Relaxed structures from a DFT study of Mg on Ru's site at the antiphase boundary on (110) in RuAl (Pm-3m)

They can include metastable forms and reference structures, such as a clean host or a free molecule. Learned potentials proposed many of the starting structures, and made any amorphous part.

A guest at one site (Al66MgRu65), relaxed in r2SCAN:
132
Lattice="0 8.4377 0 -8.9495 0 0 -1.4916 0.5593 23.3739" pbc="T T T"
Ru -8.94 1.818 0.939
Ru -5.963 1.817 0.933
Ru -2.969 1.817 0.934
Al -7.454 3.928 0.946
Al -4.466 3.926 0.942
Al -1.479 3.928 0.947
Ru -8.94 6.035 0.939
Ru -5.956 6.035 0.944
Ru -2.975 6.036 0.944
Al -7.454 8.145 0.943
Al -4.466 8.147 0.941
Al -1.478 8.146 0.943
Al -7.457 1.824 3.045
Al -4.466 1.822 3.016
Al -1.473 1.824 3.045
Ru -5.956 3.933 3.047
Ru -2.974 3.933 3.048
Ru -5.959 8.151 3.044
Ru -2.97 8.15 3.044
Ru -8.94 3.938 3.057
Al -7.452 6.041 3.055
Al -4.465 6.043 3.059
Al -1.479 6.041 3.054
Ru -8.939 8.147 3.052
Ru -5.934 1.83 5.118
Ru -2.998 1.829 5.118
Ru -8.94 1.827 5.161
Al -7.45 3.934 5.169
Al -1.481 3.933 5.17
Al -4.465 3.951 5.162
Ru -5.967 6.047 5.158
Ru -2.961 6.048 5.159
Ru -8.941 6.053 5.163
Al -4.466 8.141 5.15
Al -7.451 8.159 5.168
Al -1.479 8.16 5.167
Al -7.378 1.825 7.155
Al -4.467 1.82 7.236
Al -1.554 1.826 7.154
Al -4.466 6.036 7.24
Ru -8.941 3.903 7.342
Ru -5.956 3.931 7.282
Ru -2.978 3.931 7.281
Al -7.455 6.044 7.26
Al -1.478 6.043 7.262
Ru -5.949 8.147 7.269
Ru -2.984 8.147 7.269
Ru -8.942 8.196 7.359
Al -4.464 3.944 9.31
Al -7.353 8.088 9.326
Al -1.576 8.087 9.327
Al -4.465 8.205 9.318
Mg -8.941 1.876 9.436
Al -7.383 4.051 9.355
Al -1.547 4.05 9.355
Ru -5.969 1.846 9.452
Ru -2.961 1.844 9.45
Ru -8.939 6.07 9.483
Ru -5.908 6.056 9.478
Ru -3.019 6.055 9.48
Ru -7.422 2.341 11.589
Ru -4.474 2.34 11.559
Ru -1.52 2.339 11.585
Ru -7.465 6.575 11.591
Ru -4.471 6.577 11.585
Ru -1.477 6.576 11.593
Al -8.947 4.413 11.724
Al -5.955 4.459 11.741
Al -2.985 4.457 11.741
Al -5.971 8.658 11.745
Al -2.971 8.66 11.744
Al -8.945 8.677 11.821
Al -8.948 2.363 13.788
Al -5.968 2.368 13.778
Al -2.967 2.369 13.776
Ru -7.454 4.481 13.772
Ru -4.47 4.473 13.77
Ru -1.485 4.483 13.772
Al -8.943 6.584 13.807
Al -5.957 6.586 13.799
Al -2.982 6.585 13.802
Ru -7.445 8.687 13.804
Ru -4.468 8.7 13.775
Ru -1.495 8.684 13.804
Ru -7.452 2.363 15.885
Ru -4.469 2.364 15.879
Ru -1.489 2.364 15.888
Al -8.944 4.47 15.889
Al -5.963 4.471 15.888
Al -2.977 4.473 15.887
Ru -7.453 6.578 15.897
Ru -4.473 6.577 15.891
Ru -1.485 6.578 15.898
Al -8.945 8.694 15.903
Al -5.954 8.693 15.9
Al -2.985 8.692 15.901
Al -8.943 2.368 17.989
Al -5.96 2.367 17.988
Al -2.981 2.366 17.99
Ru -7.453 4.476 18.003
Ru -4.471 4.477 17.999
Ru -1.489 4.476 18.002
Al -8.944 6.586 17.998
Al -5.96 6.586 17.997
Al -2.98 6.587 17.996
Ru -7.452 8.697 18.005
Ru -4.471 8.697 18.006
Ru -1.487 8.697 18.005
Ru -7.453 2.374 20.1
Ru -4.47 2.374 20.101
Ru -1.487 2.375 20.099
Al -8.944 4.482 20.107
Al -5.96 4.482 20.108
Al -2.979 4.482 20.107
Ru -7.452 6.593 20.105
Ru -4.47 6.593 20.105
Ru -1.487 6.592 20.103
Al -8.944 8.701 20.107
Al -5.96 8.702 20.111
Al -2.978 8.701 20.108
Al -8.945 2.375 22.203
Al -5.959 2.375 22.206
Al -2.973 2.374 22.204
Ru -7.452 4.485 22.212
Ru -4.467 4.484 22.213
Ru -1.485 4.486 22.211
Al -8.942 6.593 22.21
Al -5.959 6.594 22.211
Al -2.977 6.594 22.21
Ru -7.452 8.702 22.212
Ru -4.467 8.703 22.213
Ru -1.484 8.7 22.21

A guest at one site (Al66MgRu65), relaxed in r2SCAN:
132
Lattice="0 8.4377 0 -8.9495 0 0 -1.4916 0.5593 23.3739" pbc="T T T"
Ru -8.94 1.821 0.946
Ru -5.957 1.815 0.938
Ru -2.973 1.816 0.939
Al -7.455 3.925 0.943
Al -4.466 3.925 0.941
Al -1.476 3.925 0.944
Ru -8.94 6.028 0.946
Ru -5.956 6.032 0.939
Ru -2.974 6.031 0.94
Al -7.456 8.144 0.93
Al -4.465 8.144 0.888
Al -1.476 8.144 0.93
Ru -5.966 3.928 3.039
Ru -2.962 3.928 3.04
Ru -8.939 8.146 3.035
Ru -5.917 8.147 2.996
Ru -3.011 8.146 2.997
Al -7.449 1.815 3.058
Al -4.465 1.84 3.054
Al -1.48 1.814 3.058
Ru -8.938 3.928 3.056
Al -7.448 6.04 3.06
Al -4.465 6.016 3.057
Al -1.48 6.04 3.06
Al -7.357 8.148 5.026
Al -1.572 8.148 5.026
Al -4.465 3.928 5.138
Ru -8.939 1.771 5.207
Ru -5.952 1.82 5.158
Ru -2.976 1.819 5.159
Al -7.447 3.928 5.165
Al -1.482 3.928 5.165
Ru -5.954 6.041 5.164
Ru -2.975 6.041 5.162
Ru -8.939 6.087 5.208
Al -4.465 8.146 5.166
Al -4.465 1.773 7.251
Al -7.364 1.919 7.256
Al -1.566 1.918 7.256
Ru -8.94 3.915 7.294
Ru -5.912 3.924 7.288
Ru -3.019 3.922 7.289
Al -7.377 5.922 7.261
Al -1.554 5.921 7.26
Al -4.465 6.066 7.258
Mg -8.939 8.145 7.254
Ru -6.048 8.136 7.292
Ru -2.881 8.135 7.291
Al -7.44 3.951 9.324
Al -1.486 3.95 9.326
Al -4.463 8.169 9.298
Ru -8.937 1.796 9.432
Al -4.464 3.969 9.352
Ru -8.939 6.075 9.444
Ru -5.94 1.837 9.478
Ru -2.984 1.837 9.478
Ru -5.958 6.053 9.482
Ru -2.969 6.052 9.482
Al -7.378 8.193 9.464
Al -1.55 8.192 9.467
Ru -7.461 2.353 11.56
Ru -4.473 2.363 11.577
Ru -1.485 2.355 11.563
Ru -7.452 6.585 11.584
Ru -4.472 6.566 11.582
Ru -1.492 6.585 11.587
Al -8.948 4.468 11.733
Al -5.97 4.453 11.741
Al -2.974 4.453 11.742
Al -8.947 8.678 11.76
Al -5.945 8.677 11.768
Al -2.997 8.678 11.768
Al -8.945 2.378 13.791
Al -5.968 2.38 13.793
Al -2.974 2.379 13.795
Ru -7.457 4.486 13.772
Ru -4.47 4.483 13.772
Ru -1.485 4.485 13.774
Al -8.945 6.598 13.802
Al -5.96 6.595 13.801
Al -2.98 6.594 13.802
Ru -7.453 8.706 13.783
Ru -4.47 8.707 13.787
Ru -1.487 8.705 13.784
Ru -7.455 2.371 15.89
Ru -4.472 2.368 15.888
Ru -1.487 2.37 15.89
Al -8.946 4.481 15.891
Al -5.961 4.48 15.887
Al -2.981 4.48 15.888
Ru -7.454 6.585 15.893
Ru -4.472 6.587 15.894
Ru -1.488 6.586 15.894
Al -8.944 8.699 15.894
Al -5.965 8.699 15.895
Al -2.978 8.699 15.896
Al -8.945 2.373 17.993
Al -5.962 2.372 17.993
Al -2.98 2.372 17.991
Ru -7.453 4.481 18.001
Ru -4.472 4.482 18
Ru -1.489 4.482 17.999
Al -8.945 6.59 17.994
Al -5.963 6.591 17.995
Al -2.979 6.591 17.994
Ru -7.454 8.701 18.001
Ru -4.472 8.701 18
Ru -1.487 8.702 17.998
Ru -7.454 2.377 20.103
Ru -4.469 2.377 20.102
Ru -1.487 2.379 20.101
Al -8.943 4.485 20.103
Al -5.96 4.484 20.106
Al -2.98 4.485 20.103
Ru -7.454 6.595 20.104
Ru -4.469 6.595 20.103
Ru -1.487 6.592 20.102
Al -8.948 8.703 20.097
Al -5.961 8.704 20.101
Al -2.974 8.703 20.097
Al -8.945 2.376 22.211
Al -5.959 2.374 22.207
Al -2.973 2.375 22.211
Ru -7.451 4.483 22.209
Ru -4.467 4.483 22.209
Ru -1.485 4.483 22.204
Al -8.945 6.592 22.211
Al -5.959 6.593 22.207
Al -2.974 6.592 22.212
Ru -7.458 8.702 22.196
Ru -4.46 8.702 22.195
Ru -1.484 8.702 22.204

A guest at one site (Al66MgRu65), relaxed in r2SCAN:
132
Lattice="0 8.4377 0 -8.9495 0 0 -1.4916 0.5593 23.3739" pbc="T T T"
Ru -8.94 1.815 0.929
Ru -5.921 1.814 0.891
Ru -3.01 1.814 0.893
Al -7.453 3.922 0.947
Al -4.466 3.944 0.937
Al -1.479 3.921 0.947
Ru -5.969 6.033 0.93
Ru -2.961 6.033 0.931
Al -7.453 8.147 0.949
Al -4.466 8.124 0.938
Al -1.479 8.147 0.949
Ru -8.94 6.033 0.951
Al -7.358 1.816 2.922
Al -1.57 1.815 2.922
Ru -5.952 3.929 3.042
Ru -2.976 3.928 3.043
Al -4.465 6.035 3.016
Ru -5.951 8.142 3.044
Ru -2.979 8.143 3.044
Al -4.466 1.818 3.066
Ru -8.939 3.876 3.097
Al -7.45 6.036 3.063
Al -1.48 6.036 3.064
Ru -8.939 8.195 3.097
Mg -8.94 1.811 5.158
Ru -6.055 1.817 5.167
Ru -2.874 1.817 5.165
Al -4.465 3.868 5.163
Al -7.363 4.045 5.162
Al -1.567 4.044 5.162
Ru -8.94 6.038 5.172
Ru -5.887 6.037 5.164
Ru -3.042 6.036 5.165
Al -7.363 8.025 5.165
Al -1.567 8.024 5.165
Al -4.465 8.198 5.165
Al -4.465 1.807 7.248
Ru -8.94 3.867 7.236
Ru -8.94 8.2 7.238
Ru -5.952 3.921 7.293
Ru -2.979 3.922 7.294
Al -7.446 6.03 7.253
Al -4.466 6.027 7.298
Al -1.485 6.029 7.253
Ru -5.954 8.136 7.296
Ru -2.977 8.136 7.296
Al -7.361 1.809 7.388
Al -1.571 1.809 7.388
Al -7.452 3.938 9.316
Al -1.476 3.938 9.318
Al -4.464 3.951 9.335
Al -7.46 8.155 9.317
Al -4.464 8.152 9.332
Al -1.468 8.155 9.317
Ru -8.94 1.82 9.492
Ru -5.936 1.823 9.519
Ru -2.992 1.822 9.52
Ru -8.938 6.018 9.465
Ru -5.967 6.038 9.49
Ru -2.961 6.038 9.49
Ru -7.452 2.362 11.591
Ru -4.472 2.363 11.611
Ru -1.489 2.362 11.594
Ru -7.46 6.583 11.575
Ru -4.473 6.574 11.581
Ru -1.487 6.583 11.576
Al -8.947 4.46 11.72
Al -5.965 4.456 11.737
Al -2.977 4.456 11.737
Al -8.947 8.679 11.738
Al -5.965 8.667 11.74
Al -2.978 8.668 11.741
Al -8.943 2.386 13.801
Al -5.965 2.386 13.806
Al -2.975 2.386 13.805
Ru -7.456 4.496 13.769
Ru -4.47 4.494 13.774
Ru -1.484 4.496 13.77
Al -8.945 6.605 13.795
Al -5.963 6.603 13.795
Al -2.977 6.604 13.796
Ru -7.454 8.711 13.774
Ru -4.47 8.71 13.773
Ru -1.486 8.711 13.775
Ru -7.455 2.375 15.891
Ru -4.47 2.375 15.89
Ru -1.486 2.375 15.89
Al -8.944 4.487 15.886
Al -5.963 4.486 15.887
Al -2.978 4.487 15.886
Ru -7.453 6.594 15.89
Ru -4.472 6.594 15.889
Ru -1.488 6.593 15.89
Al -8.945 8.705 15.888
Al -5.962 8.707 15.889
Al -2.979 8.705 15.888
Al -8.947 2.377 17.986
Al -5.962 2.377 17.988
Al -2.976 2.377 17.985
Ru -7.454 4.488 17.998
Ru -4.47 4.488 17.998
Ru -1.488 4.49 17.997
Al -8.944 6.596 17.99
Al -5.962 6.596 17.992
Al -2.98 6.596 17.989
Ru -7.454 8.705 17.999
Ru -4.471 8.705 17.999
Ru -1.488 8.704 17.997
Ru -7.46 2.38 20.088
Ru -4.463 2.379 20.087
Ru -1.486 2.379 20.094
Al -8.947 4.489 20.104
Al -5.96 4.487 20.101
Al -2.975 4.488 20.104
Ru -7.453 6.599 20.101
Ru -4.469 6.599 20.1
Ru -1.487 6.598 20.095
Al -8.947 8.705 20.105
Al -5.96 8.708 20.102
Al -2.975 8.706 20.104
Al -8.95 2.376 22.196
Al -5.958 2.376 22.158
Al -2.97 2.377 22.196
Ru -7.452 4.486 22.204
Ru -4.466 4.488 22.205
Ru -1.484 4.492 22.21
Al -8.95 6.595 22.209
Al -5.959 6.595 22.207
Al -2.968 6.595 22.209
Ru -7.453 8.703 22.205
Ru -4.466 8.702 22.206
Ru -1.485 8.698 22.211

A guest at one site (Al66MgRu65), relaxed in r2SCAN:
132
Lattice="0 8.4377 0 -8.9495 0 0 -1.4916 0.5593 23.3739" pbc="T T T"
Mg -8.941 1.815 0.948
Ru -6.054 1.812 0.947
Ru -2.875 1.812 0.944
Al -4.467 3.864 0.943
Al -7.368 4.042 0.944
Al -1.564 4.042 0.944
Ru -8.94 6.031 0.948
Ru -5.885 6.031 0.945
Ru -3.046 6.03 0.947
Al -7.366 8.022 0.944
Al -1.567 8.021 0.944
Al -4.466 8.2 0.943
Al -4.465 1.813 3.047
Ru -8.94 3.874 3.009
Ru -8.94 8.187 3.008
Ru -5.952 3.923 3.06
Ru -2.978 3.924 3.06
Al -7.448 6.031 3.055
Al -4.466 6.032 3.101
Al -1.482 6.031 3.055
Ru -5.952 8.14 3.061
Ru -2.978 8.139 3.061
Al -7.368 1.814 3.187
Al -1.563 1.813 3.188
Ru -8.941 1.817 5.181
Ru -5.923 1.816 5.21
Ru -3.008 1.816 5.211
Al -7.452 3.922 5.163
Al -4.466 3.941 5.172
Al -1.479 3.921 5.163
Ru -8.94 6.037 5.159
Ru -5.967 6.036 5.179
Ru -2.963 6.035 5.178
Al -7.453 8.146 5.164
Al -4.466 8.125 5.174
Al -1.479 8.145 5.165
Al -7.455 1.806 7.271
Al -4.467 1.807 7.307
Al -1.478 1.806 7.271
Ru -8.941 3.922 7.284
Ru -5.959 3.919 7.29
Ru -2.974 3.919 7.289
Al -7.457 6.026 7.262
Al -4.467 6.025 7.266
Al -1.475 6.026 7.261
Ru -8.941 8.131 7.285
Ru -5.958 8.134 7.292
Ru -2.975 8.135 7.291
Al -7.45 3.954 9.322
Al -4.465 3.954 9.324
Al -1.48 3.954 9.321
Al -7.451 8.171 9.322
Al -4.464 8.169 9.327
Al -1.48 8.17 9.322
Ru -8.942 1.831 9.484
Ru -5.96 1.83 9.489
Ru -2.971 1.829 9.488
Ru -8.939 6.049 9.484
Ru -5.955 6.049 9.481
Ru -2.971 6.046 9.48
Ru -7.454 2.364 11.581
Ru -4.472 2.364 11.579
Ru -1.486 2.363 11.579
Ru -7.453 6.582 11.579
Ru -4.473 6.582 11.575
Ru -1.486 6.582 11.577
Al -8.944 4.46 11.731
Al -5.962 4.459 11.732
Al -2.979 4.46 11.73
Al -8.944 8.677 11.732
Al -5.962 8.677 11.734
Al -2.979 8.676 11.733
Al -8.946 2.384 13.786
Al -5.96 2.384 13.79
Al -2.975 2.384 13.786
Ru -7.452 4.493 13.768
Ru -4.468 4.493 13.767
Ru -1.486 4.494 13.766
Al -8.943 6.602 13.789
Al -5.959 6.603 13.792
Al -2.979 6.603 13.787
Ru -7.453 8.71 13.768
Ru -4.468 8.711 13.767
Ru -1.486 8.708 13.767
Ru -7.459 2.376 15.874
Ru -4.464 2.375 15.873
Ru -1.486 2.376 15.88
Al -8.948 4.488 15.883
Al -5.961 4.486 15.881
Al -2.976 4.488 15.884
Ru -7.453 6.594 15.885
Ru -4.47 6.594 15.885
Ru -1.487 6.594 15.878
Al -8.947 8.705 15.884
Al -5.961 8.707 15.881
Al -2.976 8.705 15.884
Al -5.96 2.376 17.941
Al -8.951 2.375 17.976
Al -2.973 2.376 17.977
Ru -7.455 4.487 17.992
Ru -4.469 4.489 17.992
Ru -1.487 4.492 17.997
Al -8.954 6.595 17.988
Al -5.962 6.594 17.987
Al -2.97 6.595 17.988
Ru -7.454 8.703 17.992
Ru -4.47 8.703 17.992
Ru -1.487 8.699 17.996
Ru -7.419 2.378 20.05
Ru -4.504 2.377 20.052
Ru -1.486 2.378 20.084
Al -8.948 4.484 20.108
Al -5.961 4.504 20.098
Al -2.974 4.483 20.108
Ru -7.465 6.597 20.086
Ru -4.458 6.597 20.087
Ru -1.487 6.597 20.105
Al -8.948 8.708 20.107
Al -5.961 8.687 20.099
Al -2.973 8.708 20.107
Al -8.858 2.375 22.081
Al -3.06 2.375 22.079
Al -5.96 2.373 22.22
Ru -7.447 4.487 22.201
Ru -4.473 4.485 22.202
Al -8.944 6.593 22.215
Al -5.959 6.593 22.169
Al -2.976 6.592 22.215
Ru -7.447 8.699 22.201
Ru -4.472 8.7 22.201
Ru -1.484 4.436 22.252
Ru -1.485 8.749 22.254

A guest at one site (Al66MgRu65), relaxed in r2SCAN:
132
Lattice="0 8.4377 0 -8.9495 0 0 -1.4916 0.5593 23.3739" pbc="T T T"
Ru -5.957 1.765 0.904
Al -7.448 3.922 0.943
Al -4.466 3.922 0.943
Ru -5.957 6.076 0.906
Al -1.482 8.141 0.935
Ru -8.944 1.814 0.956
Ru -2.969 1.813 0.956
Al -1.484 3.922 0.986
Ru -8.944 6.028 0.956
Ru -2.97 6.029 0.956
Al -7.533 8.141 1.076
Al -4.383 8.141 1.076
Al -7.443 1.81 3.055
Al -4.47 1.81 3.055
Al -1.482 1.832 3.065
Ru -8.927 3.922 3.07
Ru -5.956 3.922 3.053
Ru -2.986 3.922 3.069
Al -7.444 6.034 3.056
Al -4.469 6.035 3.057
Al -1.482 6.012 3.065
Ru -8.976 8.14 3.106
Ru -5.957 8.14 3.071
Ru -2.936 8.141 3.102
Ru -8.939 1.816 5.168
Ru -5.957 1.82 5.164
Ru -2.975 1.817 5.168
Al -7.44 3.922 5.171
Al -4.474 3.922 5.171
Al -1.482 3.921 5.172
Ru -8.939 6.032 5.169
Ru -5.957 6.029 5.164
Ru -2.973 6.031 5.169
Al -7.443 8.14 5.181
Al -4.47 8.14 5.18
Al -1.484 8.141 5.217
Al -7.447 1.805 7.259
Al -4.468 1.805 7.26
Al -1.484 1.804 7.262
Ru -8.941 3.915 7.287
Ru -5.957 3.915 7.294
Ru -2.974 3.915 7.287
Al -7.446 6.022 7.26
Al -4.469 6.022 7.26
Al -1.483 6.024 7.263
Ru -8.936 8.134 7.297
Ru -5.957 8.135 7.29
Ru -2.98 8.134 7.298
Al -7.45 3.948 9.325
Al -4.462 3.95 9.324
Al -1.482 3.949 9.322
Al -7.445 8.167 9.327
Al -4.468 8.168 9.329
Al -1.481 8.168 9.326
Ru -8.939 1.824 9.475
Ru -5.957 1.826 9.476
Ru -2.972 1.827 9.478
Ru -8.939 6.043 9.477
Ru -5.958 6.042 9.478
Ru -2.973 6.046 9.478
Ru -7.452 2.367 11.572
Ru -4.471 2.367 11.573
Ru -1.488 2.364 11.572
Ru -7.453 6.583 11.573
Ru -4.472 6.585 11.575
Ru -1.489 6.582 11.572
Al -8.948 4.46 11.726
Al -5.96 4.461 11.725
Al -2.979 4.46 11.728
Al -8.942 8.679 11.721
Al -5.965 8.68 11.723
Al -2.979 8.679 11.724
Al -8.942 2.388 13.79
Al -5.964 2.387 13.79
Al -2.977 2.386 13.787
Ru -7.453 4.495 13.756
Ru -4.469 4.494 13.762
Ru -1.487 4.494 13.763
Al -8.943 6.604 13.79
Al -5.963 6.604 13.79
Al -2.977 6.606 13.788
Ru -7.453 8.713 13.76
Ru -4.474 8.713 13.752
Ru -1.481 8.713 13.751
Al -2.977 8.706 15.833
Ru -7.453 2.381 15.886
Ru -4.471 2.377 15.881
Ru -1.487 2.378 15.881
Al -8.936 4.487 15.879
Al -5.97 4.487 15.878
Al -2.978 4.488 15.878
Ru -7.454 6.59 15.886
Ru -4.472 6.593 15.882
Ru -1.486 6.592 15.881
Al -8.94 8.707 15.87
Al -5.967 8.707 15.869
Ru -4.434 8.707 17.944
Ru -1.524 8.706 17.947
Al -8.941 2.375 17.993
Al -5.966 2.375 17.993
Al -2.979 2.397 17.985
Ru -7.454 4.488 17.997
Ru -4.483 4.488 17.98
Ru -1.475 4.488 17.981
Al -8.94 6.6 17.995
Al -5.967 6.6 17.995
Al -2.979 6.577 17.985
Ru -7.454 8.707 17.979
Al -9.027 8.706 19.974
Al -5.877 8.706 19.974
Ru -7.453 2.333 20.144
Ru -4.466 2.382 20.094
Ru -1.491 2.381 20.094
Al -8.944 4.488 20.107
Al -5.962 4.488 20.107
Al -2.977 4.487 20.063
Ru -7.453 6.645 20.146
Ru -4.466 6.595 20.094
Ru -1.492 6.596 20.094
Al -2.979 8.706 20.115
Al -2.976 2.32 22.212
Al -9.024 2.493 22.211
Al -5.878 2.493 22.212
Ru -7.451 4.484 22.212
Ru -4.399 4.485 22.211
Ru -1.553 4.484 22.213
Al -9.024 6.475 22.212
Al -5.878 6.476 22.212
Al -2.976 6.649 22.212
Ru -10.34 8.703 22.211
Mg -7.451 8.703 22.212
Ru -4.562 8.704 22.213
